Relaxed structures from a DFT study of gaseous Ru(PhEt)(cod); name: (1,5-cyclooctadiene)(ethylbenzene)ruthenium

They can include metastable forms and fragments. An ion may have rearranged or come apart. Learned potentials proposed many of the starting structures.

The neutral form of Ru(PhEt)(cod) (16 C, 22 H and 1 Ru atoms, singlet), relaxed in ωB97X-D3(BJ):
39
pbc="F F F"
Ru 0.156 0.439 -0.546
C 0.935 0.701 3.269
C 2.051 0.962 2.259
C 1.579 1.421 0.898
C 2.247 0.961 -0.282
C 1.892 1.42 -1.589
C 0.773 2.253 -1.748
C 0.02 2.613 -0.592
C 0.456 2.257 0.723
H 0.206 -0.011 2.855
H 0.396 1.623 3.536
H 1.347 0.282 4.2
H 2.754 1.716 2.657
H 2.642 0.043 2.119
H 3.069 0.249 -0.176
H 2.451 1.07 -2.459
H 0.444 2.566 -2.74
H -0.895 3.198 -0.708
H -0.131 2.579 1.583
C -1.068 -2.089 0.76
C -2.119 -0.982 0.915
C -1.885 0.16 -0.06
C -1.706 -0.013 -1.466
C -1.777 -1.385 -2.138
C -0.386 -2.017 -2.27
C 0.56 -1.532 -1.184
C 0.248 -1.535 0.212
H -1.435 -2.893 0.102
H -0.885 -2.569 1.735
H -3.147 -1.384 0.816
H -2.054 -0.563 1.933
H -2.343 1.107 0.258
H -2.034 0.822 -2.097
H -2.237 -1.281 -3.133
H -2.455 -2.041 -1.569
H -0.444 -3.124 -2.283
H 0.05 -1.722 -3.239
H 1.621 -1.657 -1.442
H 1.104 -1.645 0.891

The cation of Ru(PhEt)(cod) (16 C, 22 H and 1 Ru atoms, charge +1, doublet), relaxed in ωB97X-D3(BJ):
39
pbc="F F F"
Ru 0.165 0.438 -0.799
C 1.207 0.474 3.186
C 2.216 0.574 2.046
C 1.705 1.167 0.754
C 2.328 0.803 -0.483
C 1.97 1.42 -1.705
C 0.919 2.371 -1.733
C 0.217 2.651 -0.544
C 0.622 2.068 0.699
H 0.333 -0.128 2.895
H 0.853 1.462 3.515
H 1.673 -0.007 4.058
H 3.071 1.199 2.357
H 2.645 -0.417 1.827
H 3.118 0.047 -0.477
H 2.467 1.121 -2.631
H 0.602 2.819 -2.677
H -0.636 3.333 -0.567
H 0.071 2.317 1.606
C -1.156 -1.819 0.92
C -2.039 -0.572 1.088
C -1.929 0.407 -0.06
C -1.916 0.058 -1.41
C -2.104 -1.354 -1.94
C -0.768 -2.07 -2.197
C 0.315 -1.699 -1.207
C 0.145 -1.547 0.173
H -1.703 -2.62 0.403
H -0.909 -2.222 1.913
H -3.098 -0.859 1.223
H -1.754 -0.04 2.008
H -2.195 1.44 0.186
H -2.109 0.869 -2.123
H -2.671 -1.301 -2.881
H -2.732 -1.926 -1.243
H -0.908 -3.166 -2.196
H -0.404 -1.815 -3.204
H 1.339 -1.872 -1.56
H 1.053 -1.605 0.779

The anion of Ru(PhEt)(cod) (16 C, 22 H and 1 Ru atoms, charge -1, doublet), relaxed in ωB97X-D3(BJ):
39
pbc="F F F"
Ru 0.219 0.39 -0.573
C 0.678 0.604 3.158
C 1.871 1.144 2.367
C 1.549 1.507 0.936
C 2.32 0.968 -0.123
C 2.057 1.298 -1.497
C 0.918 2.099 -1.804
C 0.138 2.599 -0.728
C 0.649 2.626 0.646
H 0.324 -0.333 2.706
H -0.165 1.312 3.137
H 0.944 0.417 4.214
H 2.272 2.044 2.877
H 2.679 0.393 2.375
H 3.086 0.218 0.101
H 2.635 0.824 -2.294
H 0.621 2.262 -2.844
H -0.78 3.149 -0.967
H -0.045 2.941 1.432
C -0.896 -2.19 0.703
C -1.94 -1.097 1.007
C -1.727 0.139 0.143
C -1.702 0.068 -1.306
C -1.912 -1.26 -2.042
C -0.563 -1.925 -2.362
C 0.517 -1.504 -1.373
C 0.367 -1.609 0.058
H -1.33 -2.97 0.051
H -0.623 -2.714 1.637
H -2.971 -1.499 0.906
H -1.841 -0.787 2.061
H -2.153 1.055 0.58
H -2.108 0.942 -1.837
H -2.474 -1.087 -2.977
H -2.546 -1.937 -1.442
H -0.661 -3.032 -2.418
H -0.234 -1.596 -3.364
H 1.537 -1.649 -1.763
H 1.29 -1.812 0.621
